Relaxed structures from a DFT study of Mo on S's site in free-standing monolayer MoSSe (Janus 2H)

They can include metastable forms and reference structures, such as a clean host or a free molecule. Learned potentials proposed many of the starting structures, and made any amorphous part.

A slab (Mo37S35Se36, charge +1, net moment 5 μB), relaxed in r2SCAN+rVV10:
108
Lattice="19.4219 0 0 -9.7109 16.8198 0 0 0 19" pbc="T T F"
Se 0.002 1.869 7.511
Se 3.253 1.878 7.562
Se 6.479 1.876 7.632
Se 9.712 1.874 7.644
Se 12.944 1.875 7.631
Se 16.17 1.878 7.558
Se -1.633 4.682 7.559
Se 1.636 4.679 7.561
Se 4.865 4.676 7.63
Se 8.096 4.675 7.648
Se 11.328 4.675 7.647
Se 14.559 4.677 7.629
Se -3.244 7.475 7.631
Se 0.001 7.484 7.615
Se 3.246 7.475 7.632
Se 6.479 7.476 7.648
Se 12.945 7.476 7.648
Se -4.859 10.276 7.644
Se -1.621 10.279 7.633
Se 1.623 10.279 7.633
Se 4.861 10.275 7.643
Se 8.095 10.274 7.647
Se 11.329 10.275 7.648
Se -6.477 13.075 7.632
Se -3.237 13.079 7.634
Se 0.001 13.082 7.634
Se 3.239 13.079 7.633
Se 6.479 13.074 7.63
Se 9.712 13.072 7.629
Se -8.091 15.867 7.56
Se -4.847 15.881 7.616
Se -1.616 15.888 7.633
Se 1.617 15.888 7.633
Se 4.849 15.881 7.614
Se 8.094 15.867 7.559
Se 9.712 7.475 7.653
Mo 0.001 0.031 9.2
Mo -1.591 2.787 9.198
Mo 1.592 2.787 9.203
Mo 3.205 0.018 9.268
Mo 6.467 0.005 9.318
Mo 9.712 0.002 9.328
Mo 12.957 0.005 9.316
Mo 16.219 0.019 9.265
Mo 4.837 2.802 9.309
Mo 8.088 2.804 9.335
Mo 11.336 2.804 9.335
Mo 14.587 2.802 9.307
Mo -3.225 5.589 9.307
Mo 0.001 5.568 9.267
Mo 3.228 5.59 9.308
Mo 6.472 5.605 9.336
Mo 9.712 5.606 9.343
Mo 12.952 5.605 9.335
Mo -4.853 8.404 9.335
Mo -1.618 8.4 9.317
Mo 1.62 8.4 9.317
Mo 4.855 8.404 9.335
Mo 8.093 8.41 9.343
Mo 11.331 8.41 9.343
Mo -6.477 11.217 9.335
Mo -3.238 11.212 9.329
Mo 0.001 11.209 9.324
Mo 3.24 11.212 9.328
Mo 6.479 11.217 9.334
Mo 9.712 11.216 9.335
Mo -8.101 14.034 9.308
Mo -4.863 14.02 9.318
Mo -1.621 14.018 9.324
Mo 1.623 14.018 9.323
Mo 4.865 14.02 9.316
Mo 8.102 14.033 9.307
S 3.143 1.865 10.792
S 6.451 1.869 10.844
S 12.974 1.868 10.842
S 16.283 1.866 10.79
S -1.566 4.589 10.79
S 1.569 4.591 10.792
S 4.84 4.662 10.842
S 14.585 4.661 10.84
S 0.001 7.433 10.816
S -3.224 7.454 10.843
S 3.226 7.454 10.843
S -1.616 10.268 10.845
S 1.618 10.268 10.844
S -6.486 13.103 10.843
S -3.244 13.088 10.845
S 0.001 13.082 10.845
S 3.246 13.088 10.844
S 6.487 13.103 10.842
S 9.711 13.102 10.84
S -4.891 15.906 10.817
S -1.627 15.889 10.845
S 1.629 15.889 10.844
S 4.893 15.906 10.815
S -8.137 15.97 10.791
S 8.139 15.97 10.79
S 9.712 1.867 10.855
S 8.089 4.669 10.863
S 11.336 4.669 10.862
S 6.47 7.472 10.862
S 9.712 7.475 10.867
S 12.954 7.472 10.862
S -4.854 10.279 10.855
S 4.856 10.279 10.855
S 8.094 10.285 10.862
S 11.33 10.284 10.862
Mo -0.018 1.866 11.489

A slab (Mo37S35Se36, charge +2), relaxed in HSE06:
108
Lattice="19.289 0 0 -9.6445 16.7047 0 0 0 19" pbc="T T F"
Se 0.006 1.853 7.747
Se 3.275 1.834 7.828
Se 1.602 4.727 7.78
Se -7.989 15.735 7.829
Se 7.96 15.738 7.78
Se 6.439 1.871 7.938
Se 9.653 1.865 7.945
Se 12.874 1.87 7.936
Se 16.103 1.877 7.899
Se -1.611 4.605 7.899
Se 4.839 4.642 7.898
Se 8.052 4.639 7.936
Se 11.264 4.64 7.947
Se 14.474 4.636 7.941
Se -3.219 7.405 7.936
Se 3.222 7.441 7.899
Se 6.441 7.425 7.919
Se 9.657 7.417 7.937
Se 12.866 7.414 7.947
Se -0.017 7.452 7.895
Se -4.826 10.196 7.945
Se -1.623 10.214 7.929
Se 1.599 10.22 7.911
Se 4.822 10.209 7.912
Se 8.042 10.199 7.919
Se 11.26 10.196 7.936
Se -6.439 12.977 7.938
Se -3.225 12.991 7.939
Se -0.014 13 7.928
Se 3.2 12.994 7.911
Se 6.419 12.977 7.899
Se 9.652 12.977 7.899
Se -4.804 15.766 7.924
Se -1.611 15.786 7.939
Se 1.595 15.787 7.929
Se 4.79 15.778 7.895
Mo 1.628 2.819 9.398
Mo 9.624 16.67 9.4
Mo 16.084 0.006 9.544
Mo 0 5.557 9.544
Mo 3.2 0.009 9.572
Mo 6.413 0.011 9.619
Mo 9.64 0.008 9.624
Mo 12.862 0.005 9.605
Mo -1.49 2.717 9.558
Mo 4.794 2.805 9.59
Mo 8.038 2.792 9.628
Mo 11.267 2.787 9.63
Mo 14.506 2.781 9.615
Mo -3.193 5.536 9.615
Mo 3.21 5.553 9.555
Mo 6.429 5.569 9.606
Mo 9.65 5.568 9.627
Mo 12.872 5.561 9.633
Mo -1.611 8.348 9.605
Mo 8.042 8.35 9.611
Mo 11.255 8.347 9.627
Mo 14.472 8.338 9.63
Mo 1.605 8.351 9.582
Mo 4.824 8.351 9.596
Mo -3.224 11.136 9.624
Mo -0.006 11.138 9.606
Mo 3.213 11.138 9.595
Mo 6.432 11.136 9.596
Mo 9.643 11.137 9.606
Mo 12.853 11.132 9.629
Mo -4.839 13.929 9.619
Mo -1.619 13.927 9.619
Mo 1.603 13.925 9.606
Mo 4.822 13.924 9.582
Mo 8.047 13.932 9.555
Mo 11.22 13.935 9.591
S 1.559 4.57 11.024
S 8.073 15.852 11.025
S 3.113 1.836 11.137
S 16.181 1.828 11.088
S 6.4 1.877 11.124
S 9.65 1.861 11.144
S 12.892 1.852 11.133
S -1.53 4.563 11.088
S 8.032 4.649 11.139
S 11.26 4.639 11.149
S 14.494 4.624 11.141
S 4.8 4.655 11.102
S -3.195 7.398 11.133
S 0.005 7.401 11.087
S 3.205 7.402 11.091
S 6.425 7.426 11.121
S 9.643 7.425 11.141
S 12.865 7.418 11.149
S -4.824 10.201 11.144
S -1.607 10.203 11.127
S 1.608 10.201 11.11
S 4.821 10.209 11.111
S 8.033 10.211 11.121
S 11.242 10.208 11.139
S -6.463 13.008 11.124
S -3.229 12.998 11.136
S -0.002 12.994 11.126
S 3.221 12.995 11.11
S 6.444 13.012 11.091
S 9.621 13.004 11.102
S -4.848 15.792 11.119
S -1.619 15.786 11.136
S 1.613 15.779 11.127
S 4.846 15.784 11.088
S -8.071 15.877 11.138
Mo 0.694 1.457 11.253

A slab (Mo37S35Se36, charge +1, net moment 3 μB), relaxed in HSE06:
108
Lattice="19.289 0 0 -9.6445 16.7047 0 0 0 19" pbc="T T F"
Se 3.273 1.85 7.647
Se 0.003 1.851 7.635
Se 1.612 4.699 7.641
Se 7.99 15.744 7.648
Se 6.45 1.865 7.741
Se 16.081 1.869 7.707
Se -1.618 4.618 7.714
Se 4.84 4.65 7.728
Se -0.012 7.437 7.738
Se 3.221 7.435 7.737
Se 1.599 10.211 7.746
Se 4.821 10.205 7.747
Se 3.202 12.986 7.739
Se 6.418 12.974 7.729
Se 9.657 12.985 7.748
Se -8.02 15.752 7.681
Se -4.809 15.767 7.735
Se 1.6 15.778 7.747
Se 4.798 15.771 7.723
Se 9.656 1.861 7.757
Se 12.867 1.864 7.752
Se 8.052 4.645 7.756
Se 11.263 4.644 7.767
Se 14.471 4.641 7.763
Se -3.221 7.414 7.767
Se 6.44 7.43 7.751
Se 9.656 7.426 7.768
Se 12.864 7.423 7.777
Se -4.831 10.206 7.78
Se -1.622 10.209 7.762
Se 8.046 10.206 7.758
Se 11.258 10.207 7.775
Se -6.451 12.993 7.778
Se -3.227 12.989 7.765
Se -0.012 12.991 7.754
Se -1.605 15.777 7.752
Mo 1.638 2.802 9.256
Mo 9.622 16.701 9.284
Mo 3.202 0.024 9.371
Mo 6.425 0.009 9.425
Mo 9.644 0.003 9.436
Mo 12.861 0.001 9.424
Mo -1.553 2.74 9.365
Mo 4.823 2.795 9.402
Mo 8.043 2.788 9.437
Mo 11.264 2.785 9.444
Mo 14.492 2.778 9.431
Mo -3.199 5.543 9.44
Mo 0.01 5.538 9.383
Mo 3.209 5.556 9.396
Mo 6.434 5.571 9.43
Mo 9.651 5.569 9.449
Mo -1.61 8.344 9.44
Mo 1.607 8.346 9.421
Mo 4.823 8.349 9.431
Mo 8.041 8.353 9.444
Mo -0.005 11.134 9.437
Mo 3.211 11.134 9.428
Mo 6.428 11.136 9.43
Mo 9.644 11.141 9.448
Mo -4.838 13.933 9.442
Mo -1.616 13.924 9.439
Mo 1.603 13.92 9.429
Mo 4.819 13.918 9.411
Mo 8.034 13.924 9.395
Mo 11.22 13.95 9.442
Mo 6.443 16.703 9.375
Mo 12.869 5.563 9.455
Mo -4.819 8.345 9.46
Mo 11.255 8.353 9.46
Mo -3.222 11.138 9.454
Mo 12.852 11.141 9.465
S 12.882 1.849 10.949
S 16.159 1.829 10.903
S 3.131 1.873 10.898
S 6.417 1.867 10.936
S -1.543 4.559 10.907
S 1.571 4.558 10.883
S 4.813 4.642 10.923
S 0.006 7.389 10.923
S 3.208 7.402 10.931
S 1.607 10.199 10.944
S 4.818 10.207 10.945
S -0.002 12.994 10.95
S 3.217 12.994 10.938
S 6.432 13.006 10.928
S 9.619 13.012 10.944
S -4.851 15.81 10.924
S -1.616 15.786 10.949
S 1.612 15.777 10.945
S 4.841 15.782 10.914
S 8.059 15.823 10.87
S 9.65 1.856 10.955
S 8.035 4.642 10.956
S 11.259 4.635 10.967
S 14.487 4.622 10.961
S -3.199 7.401 10.962
S 6.427 7.423 10.952
S 9.643 7.423 10.968
S 12.864 7.418 10.976
S -4.823 10.207 10.975
S -1.605 10.202 10.958
S 8.03 10.212 10.956
S 11.244 10.212 10.977
S -6.454 13.021 10.959
S -3.226 13.004 10.96
S -8.085 15.939 10.964
Mo 0.612 1.519 11.365

A slab (Mo37S35Se36, net moment 2 μB), relaxed in HSE06:
108
Lattice="19.289 0 0 -9.6445 16.7047 0 0 0 19" pbc="T T F"
Se 0 1.866 7.675
Se 7.989 15.747 7.75
Se 3.255 1.852 7.767
Se 6.443 1.861 7.85
Se 12.846 1.861 7.849
Se 16.034 1.852 7.766
Se -1.611 4.665 7.787
Se 1.611 4.665 7.788
Se 0 7.44 7.85
Se -7.989 15.747 7.751
Se -4.787 15.758 7.824
Se 4.787 15.757 7.823
Se 9.645 1.86 7.868
Se 4.829 4.65 7.854
Se 8.04 4.648 7.877
Se 11.249 4.648 7.877
Se 14.46 4.65 7.853
Se -3.22 7.424 7.87
Se 3.22 7.424 7.871
Se 6.433 7.43 7.885
Se 9.645 7.43 7.891
Se 12.856 7.43 7.885
Se -4.826 10.204 7.884
Se -1.61 10.206 7.873
Se 1.61 10.206 7.873
Se 4.826 10.204 7.884
Se 8.039 10.21 7.888
Se 11.25 10.21 7.888
Se -6.431 12.982 7.865
Se -3.209 12.979 7.865
Se 0 12.984 7.868
Se 3.209 12.979 7.865
Se 6.431 12.982 7.864
Se 9.645 12.993 7.86
Se -1.596 15.77 7.857
Se 1.596 15.77 7.856
Mo 0 0.03 9.342
Mo -1.585 2.745 9.398
Mo 1.585 2.745 9.398
Mo 3.226 0.01 9.461
Mo 6.433 0 9.526
Mo 9.645 -0.001 9.545
Mo 12.856 -0.001 9.525
Mo 16.063 0.01 9.46
Mo 4.812 2.782 9.512
Mo 8.035 2.784 9.549
Mo 11.255 2.784 9.549
Mo 14.478 2.782 9.511
Mo -3.203 5.544 9.526
Mo 3.203 5.544 9.526
Mo 0 5.551 9.492
Mo -1.606 8.344 9.547
Mo 1.606 8.344 9.547
Mo -4.821 13.923 9.534
Mo -1.607 13.919 9.546
Mo 1.607 13.918 9.546
Mo 4.821 13.923 9.533
Mo -8.043 13.952 9.52
Mo 8.043 13.951 9.519
Mo 6.426 5.566 9.557
Mo 9.645 5.569 9.566
Mo 12.863 5.566 9.556
Mo -4.819 8.346 9.565
Mo 4.82 8.346 9.565
Mo 8.037 8.356 9.573
Mo 11.252 8.356 9.573
Mo -6.432 11.144 9.565
Mo -3.214 11.134 9.559
Mo 0 11.131 9.555
Mo 3.215 11.134 9.558
Mo 6.432 11.144 9.564
Mo 9.645 11.152 9.564
S 3.135 1.842 10.983
S 16.155 1.841 10.983
S 6.407 1.853 11.045
S 12.883 1.853 11.044
S -1.549 4.538 10.996
S 1.549 4.539 10.996
S 4.801 4.62 11.047
S 14.488 4.619 11.047
S 0 7.388 11.041
S 9.644 13.038 11.048
S -4.84 15.795 11.019
S 4.84 15.795 11.019
S -8.074 15.911 10.974
S 8.073 15.91 10.973
S 9.645 1.853 11.063
S 8.031 4.633 11.074
S 11.258 4.633 11.074
S -3.2 7.392 11.061
S 3.2 7.392 11.061
S 6.424 7.418 11.081
S 9.645 7.424 11.087
S 12.865 7.418 11.081
S -4.82 10.209 11.078
S -1.606 10.198 11.07
S 1.606 10.198 11.07
S 4.821 10.209 11.078
S 8.038 10.222 11.083
S 11.251 10.222 11.084
S -6.443 13.028 11.054
S -3.22 13 11.062
S 0 12.993 11.064
S 3.22 13 11.062
S 6.443 13.028 11.053
S -1.613 15.78 11.056
S 1.613 15.779 11.055
Mo -0.002 1.662 11.325

A slab (Mo37S35Se36, net moment 4 μB), relaxed in HSE06:
108
Lattice="19.289 0 0 -9.6445 16.7047 0 0 0 19" pbc="T T F"
Se 0 1.856 7.604
Se 3.246 1.851 7.623
Se 16.07 1.865 7.645
Se -1.618 4.639 7.646
Se 1.617 4.686 7.608
Se 8.003 15.746 7.609
Se -8.019 15.753 7.625
Se 6.437 1.86 7.701
Se 9.648 1.86 7.716
Se 12.86 1.861 7.705
Se 4.833 4.643 7.69
Se 8.044 4.64 7.715
Se 11.256 4.64 7.72
Se 14.467 4.64 7.707
Se -3.219 7.421 7.705
Se -0.005 7.442 7.68
Se 3.223 7.437 7.689
Se 6.436 7.425 7.709
Se 9.649 7.421 7.72
Se 12.861 7.421 7.72
Se -4.824 10.204 7.716
Se -1.613 10.212 7.704
Se 1.606 10.215 7.697
Se 4.824 10.208 7.703
Se 8.04 10.203 7.709
Se 11.255 10.203 7.715
Se -6.43 12.984 7.702
Se -3.215 12.989 7.706
Se -0.004 12.994 7.705
Se 3.208 12.99 7.696
Se 6.423 12.979 7.689
Se 9.648 12.982 7.69
Se -4.81 15.77 7.685
Se -1.604 15.778 7.706
Se 1.602 15.779 7.704
Se 4.804 15.771 7.68
Mo 1.605 2.815 9.245
Mo 9.615 16.693 9.247
Mo 3.198 0.01 9.327
Mo 16.092 -0.001 9.328
Mo -1.576 2.764 9.293
Mo 0.009 5.553 9.328
Mo 6.425 0.003 9.379
Mo 9.644 0 9.392
Mo 12.863 0.001 9.379
Mo 4.809 2.785 9.363
Mo 8.035 2.784 9.395
Mo 11.26 2.783 9.398
Mo 14.487 2.778 9.375
Mo -3.2 5.553 9.375
Mo 3.207 5.566 9.352
Mo 6.428 5.567 9.388
Mo 9.647 5.566 9.402
Mo 12.867 5.563 9.4
Mo -4.817 8.346 9.398
Mo -1.607 8.349 9.379
Mo 1.608 8.352 9.37
Mo 4.821 8.352 9.385
Mo 8.038 8.352 9.396
Mo 11.255 8.351 9.403
Mo -6.431 11.139 9.396
Mo -3.215 11.136 9.392
Mo -0.001 11.136 9.384
Mo 3.214 11.137 9.382
Mo 6.43 11.137 9.385
Mo 9.644 11.138 9.389
Mo -8.045 13.931 9.364
Mo -4.827 13.923 9.379
Mo -1.61 13.922 9.388
Mo 1.607 13.921 9.384
Mo 4.823 13.92 9.37
Mo 8.035 13.928 9.352
S 16.162 1.837 10.848
S 3.115 1.862 10.839
S -1.547 4.572 10.847
S 1.572 4.587 10.84
S 8.065 15.834 10.841
S -8.093 15.861 10.84
S 6.406 1.857 10.895
S 9.646 1.854 10.911
S 12.884 1.851 10.9
S 4.802 4.636 10.882
S 8.031 4.639 10.912
S 11.259 4.636 10.917
S 14.49 4.627 10.901
S -3.199 7.405 10.901
S 0.005 7.397 10.87
S 3.205 7.41 10.886
S 6.423 7.423 10.906
S 9.644 7.424 10.917
S 12.866 7.42 10.917
S -4.82 10.208 10.911
S -1.604 10.202 10.901
S 1.607 10.202 10.895
S 4.82 10.21 10.9
S 8.035 10.215 10.906
S 11.25 10.215 10.912
S -6.443 13.013 10.895
S -3.221 12.998 10.903
S 0 12.992 10.901
S 3.22 12.996 10.895
S 6.437 13.008 10.886
S 9.638 13.012 10.882
S -4.852 15.794 10.872
S -1.616 15.779 10.902
S 1.614 15.777 10.901
S 4.847 15.786 10.87
Mo 0.269 1.71 11.396

A slab (Mo37S35Se36, net moment 2 μB), relaxed in HSE06:
108
Lattice="19.289 0 0 -9.6445 16.7047 0 0 0 19" pbc="T T F"
Se -0.002 1.857 7.672
Se 3.26 1.84 7.759
Se 16.045 1.848 7.776
Se -1.616 4.67 7.774
Se 1.612 4.679 7.768
Se 0.001 7.453 7.834
Se -8.003 15.746 7.76
Se -4.788 15.756 7.824
Se 4.8 15.762 7.836
Se 8.007 15.754 7.77
Se 6.441 1.861 7.857
Se 9.647 1.86 7.876
Se 12.854 1.861 7.86
Se 4.827 4.644 7.857
Se 8.039 4.643 7.883
Se 11.249 4.643 7.881
Se 14.459 4.644 7.853
Se -3.222 7.427 7.859
Se 3.224 7.425 7.866
Se 6.433 7.425 7.886
Se 9.643 7.424 7.891
Se 12.855 7.425 7.881
Se -4.825 10.204 7.875
Se -1.607 10.213 7.863
Se 1.615 10.213 7.867
Se 4.829 10.205 7.883
Se 8.038 10.205 7.886
Se 11.25 10.205 7.882
Se -6.428 12.979 7.856
Se -3.205 12.982 7.86
Se 0.005 12.99 7.867
Se 3.215 12.984 7.868
Se 6.434 12.985 7.867
Se 9.643 12.986 7.856
Se -1.594 15.774 7.86
Se 1.604 15.775 7.864
Mo 0.012 0.037 9.373
Mo -1.569 2.764 9.394
Mo 1.581 2.757 9.37
Mo 12.863 0 9.536
Mo 16.079 0.007 9.476
Mo 4.802 2.777 9.516
Mo 14.489 2.783 9.519
Mo 3.198 5.545 9.522
Mo -3.203 5.551 9.518
Mo -0.005 5.562 9.473
Mo -1.606 8.349 9.535
Mo 1.607 8.347 9.538
Mo 0.002 11.134 9.549
Mo -8.041 13.94 9.515
Mo -4.819 13.92 9.529
Mo -1.605 13.919 9.545
Mo 1.611 13.92 9.549
Mo 4.827 13.924 9.54
Mo 8.049 13.946 9.523
Mo -6.426 16.701 9.46
Mo -3.213 16.702 9.529
Mo 9.647 -0.001 9.551
Mo 8.034 2.782 9.557
Mo 11.259 2.783 9.557
Mo 6.423 5.562 9.56
Mo 9.644 5.567 9.569
Mo 12.865 5.565 9.556
Mo -4.818 8.347 9.556
Mo 4.82 8.346 9.564
Mo 8.037 8.352 9.572
Mo 11.253 8.353 9.569
Mo -6.43 11.14 9.556
Mo -3.213 11.135 9.55
Mo 3.217 11.135 9.558
Mo 6.434 11.142 9.564
Mo 9.646 11.145 9.56
S 3.107 1.831 10.978
S 16.179 1.846 10.988
S 6.401 1.85 11.049
S 1.529 4.541 10.984
S -1.547 4.557 10.987
S 4.793 4.618 11.047
S 14.494 4.625 11.047
S -0.002 7.393 11.028
S -6.439 13.02 11.048
S 9.65 13.028 11.048
S -4.843 15.788 11.019
S 4.849 15.794 11.03
S -8.068 15.878 10.979
S 8.085 15.892 10.986
S 9.646 1.852 11.07
S 12.891 1.855 11.052
S 8.029 4.633 11.079
S 11.261 4.635 11.078
S -3.198 7.398 11.051
S 3.196 7.393 11.056
S 6.422 7.416 11.082
S 9.646 7.423 11.087
S 12.869 7.419 11.077
S -4.818 10.209 11.069
S -1.605 10.2 11.061
S 1.606 10.198 11.064
S 4.822 10.208 11.077
S 8.04 10.218 11.082
S 11.254 10.219 11.078
S -3.219 12.997 11.058
S 0.001 12.992 11.063
S 3.223 12.999 11.065
S 6.448 13.023 11.057
S -1.614 15.777 11.058
S 1.617 15.779 11.062
Mo 0.078 1.824 11.328

A slab (Mo37S35Se36, charge -1, net moment 3 μB), relaxed in r2SCAN+rVV10:
108
Lattice="19.4219 0 0 -9.7109 16.8198 0 0 0 19" pbc="T T F"
Se 0 1.868 7.692
Se 3.276 1.853 7.719
Se 16.146 1.852 7.72
Se -1.625 4.713 7.72
Se 1.624 4.714 7.719
Se -8.059 15.859 7.72
Se 8.059 15.858 7.719
Se 6.485 1.868 7.807
Se 9.711 1.868 7.826
Se 12.936 1.867 7.807
Se 4.86 4.675 7.8
Se 8.094 4.672 7.828
Se 11.327 4.672 7.827
Se 14.561 4.674 7.799
Se -3.242 7.485 7.807
Se 0 7.503 7.787
Se 3.242 7.485 7.808
Se 6.475 7.477 7.828
Se 9.711 7.475 7.835
Se 12.946 7.476 7.827
Se -4.855 10.278 7.826
Se -1.619 10.286 7.816
Se 1.62 10.287 7.816
Se 4.856 10.278 7.826
Se 8.092 10.276 7.828
Se 11.33 10.276 7.828
Se -6.467 13.071 7.808
Se -3.23 13.076 7.816
Se 0 13.081 7.82
Se 3.231 13.076 7.816
Se 6.468 13.071 7.807
Se 9.712 13.075 7.8
Se -4.83 15.87 7.786
Se -1.611 15.881 7.816
Se 1.611 15.882 7.816
Se 4.831 15.87 7.787
Mo 3.238 0 9.436
Mo 16.186 -0.001 9.437
Mo 1.623 2.805 9.356
Mo 17.799 2.805 9.357
Mo -0.001 5.606 9.438
Mo 9.711 16.815 9.357
Mo 4.843 2.796 9.471
Mo 8.089 2.8 9.513
Mo 11.333 2.8 9.513
Mo 14.579 2.795 9.47
Mo -3.226 5.599 9.471
Mo 3.224 5.599 9.472
Mo 6.468 5.603 9.509
Mo 9.71 5.604 9.521
Mo 12.953 5.602 9.509
Mo -4.851 8.407 9.513
Mo -1.617 8.411 9.495
Mo 1.617 8.412 9.495
Mo 4.851 8.408 9.514
Mo 8.091 8.41 9.522
Mo 11.331 8.41 9.521
Mo -6.473 11.217 9.513
Mo -3.234 11.213 9.512
Mo 0 11.213 9.51
Mo 3.235 11.214 9.513
Mo 6.474 11.217 9.514
Mo 9.711 11.219 9.509
Mo -8.092 14.03 9.471
Mo -4.853 14.016 9.495
Mo -1.618 14.015 9.509
Mo 1.618 14.016 9.509
Mo 4.854 14.016 9.495
Mo 8.093 14.03 9.471
Mo -3.236 16.817 9.494
Mo 0 16.817 9.512
Mo 3.236 16.817 9.495
S 3.142 1.862 10.952
S 6.446 1.865 11.017
S 9.711 1.865 11.035
S 12.975 1.865 11.016
S 16.281 1.862 10.954
S -1.566 4.593 10.954
S 1.563 4.591 10.953
S 4.827 4.655 11.005
S 8.083 4.667 11.037
S 11.338 4.667 11.037
S 14.594 4.655 11.005
S 0 7.45 10.996
S -3.221 7.452 11.017
S 3.221 7.453 11.017
S 6.465 7.469 11.038
S 9.711 7.474 11.044
S 12.957 7.469 11.037
S -4.852 10.279 11.036
S -1.616 10.272 11.03
S 1.617 10.272 11.03
S 4.853 10.28 11.036
S 8.093 10.288 11.038
S 11.329 10.288 11.038
S -6.484 13.106 11.017
S -3.241 13.086 11.03
S 0 13.081 11.033
S 3.242 13.087 11.03
S 6.486 13.107 11.017
S 9.711 13.114 11.005
S -4.877 15.897 10.995
S -1.625 15.886 11.03
S 1.625 15.886 11.03
S 4.877 15.897 10.996
S -8.134 15.972 10.953
S 8.135 15.971 10.953
Mo -0.001 1.871 11.308

A slab (Mo37S35Se36, charge -1, net moment 1 μB), relaxed in r2SCAN+rVV10:
108
Lattice="19.4219 0 0 -9.7109 16.8198 0 0 0 19" pbc="T T F"
Se 1.63 4.835 7.773
Se 7.958 15.794 7.773
Se 3.291 1.843 7.945
Se 4.883 4.673 7.932
Se -0.02 7.519 7.929
Se 3.249 7.543 7.895
Se 6.494 7.474 7.93
Se 1.589 10.313 7.927
Se 4.839 10.288 7.91
Se 8.104 10.261 7.93
Se 6.421 13.038 7.895
Se 3.193 13.09 7.927
Se 9.724 13.057 7.932
Se -8.043 15.85 7.945
Se 4.807 15.88 7.93
Se 0.085 1.82 8.003
Se 6.483 1.878 7.995
Se 9.725 1.871 7.993
Se 12.973 1.87 7.98
Se 16.234 1.859 7.952
Se -1.586 4.634 7.952
Se 14.608 4.648 7.995
Se 8.124 4.662 7.97
Se 11.366 4.658 7.989
Se -3.226 7.452 7.98
Se 9.743 7.456 7.965
Se 12.978 7.45 7.989
Se -4.851 10.265 7.992
Se -1.642 10.296 7.969
Se 11.354 10.256 7.97
Se -6.477 13.068 7.995
Se -3.262 13.094 7.999
Se -0.037 13.103 7.968
Se -4.871 15.894 8.013
Se -1.642 15.901 7.999
Se 1.591 15.897 7.969
Mo 1.749 3.053 9.522
Mo 9.561 16.581 9.521
Mo -1.538 2.756 9.639
Mo 0.044 5.64 9.595
Mo 6.489 5.618 9.631
Mo 3.252 5.686 9.572
Mo 1.622 8.445 9.606
Mo 4.861 8.434 9.604
Mo 8.103 8.403 9.629
Mo -0.013 11.229 9.647
Mo 3.221 11.222 9.613
Mo 6.456 11.196 9.604
Mo 9.709 11.194 9.631
Mo 1.599 14.02 9.647
Mo 4.826 13.996 9.606
Mo 8.031 13.964 9.572
Mo 6.467 16.765 9.595
Mo 3.236 -0.001 9.712
Mo 6.46 0.013 9.697
Mo 9.703 0.003 9.68
Mo 4.857 2.831 9.658
Mo 8.106 2.81 9.679
Mo 11.356 2.794 9.68
Mo 14.615 2.769 9.666
Mo -3.183 5.581 9.666
Mo 9.734 5.599 9.666
Mo 12.983 5.586 9.682
Mo -4.835 8.391 9.68
Mo -1.616 8.424 9.653
Mo 11.347 8.393 9.665
Mo -3.244 11.218 9.68
Mo 12.949 11.197 9.678
Mo -4.874 14.021 9.697
Mo -1.637 14.027 9.682
Mo 11.306 14.001 9.658
Mo 3.225 16.81 9.653
Mo 0.667 1.484 11.012
S 4.843 4.731 11.134
S 1.658 4.781 11.131
S 0.023 7.493 11.139
S 3.246 7.519 11.124
S 6.471 7.491 11.141
S 1.619 10.291 11.149
S 4.844 10.285 11.134
S 8.077 10.273 11.141
S 3.227 13.075 11.149
S 6.441 13.053 11.124
S 9.654 13.063 11.133
S 8.018 15.797 11.131
S 4.852 15.857 11.139
S 12.987 1.847 11.191
S 16.294 1.8 11.158
S 3.178 1.914 11.207
S 6.466 1.9 11.199
S 9.725 1.872 11.202
S -1.504 4.612 11.157
S 14.624 4.639 11.191
S 8.095 4.689 11.181
S 11.353 4.664 11.199
S -3.198 7.453 11.191
S 9.713 7.474 11.175
S 12.967 7.459 11.199
S -4.851 10.265 11.202
S -1.611 10.284 11.185
S 11.316 10.267 11.18
S -6.505 13.072 11.199
S -3.248 13.083 11.21
S -0.005 13.085 11.184
S -8.161 15.912 11.207
S -4.864 15.89 11.227
S -1.625 15.894 11.21
S 1.617 15.876 11.185
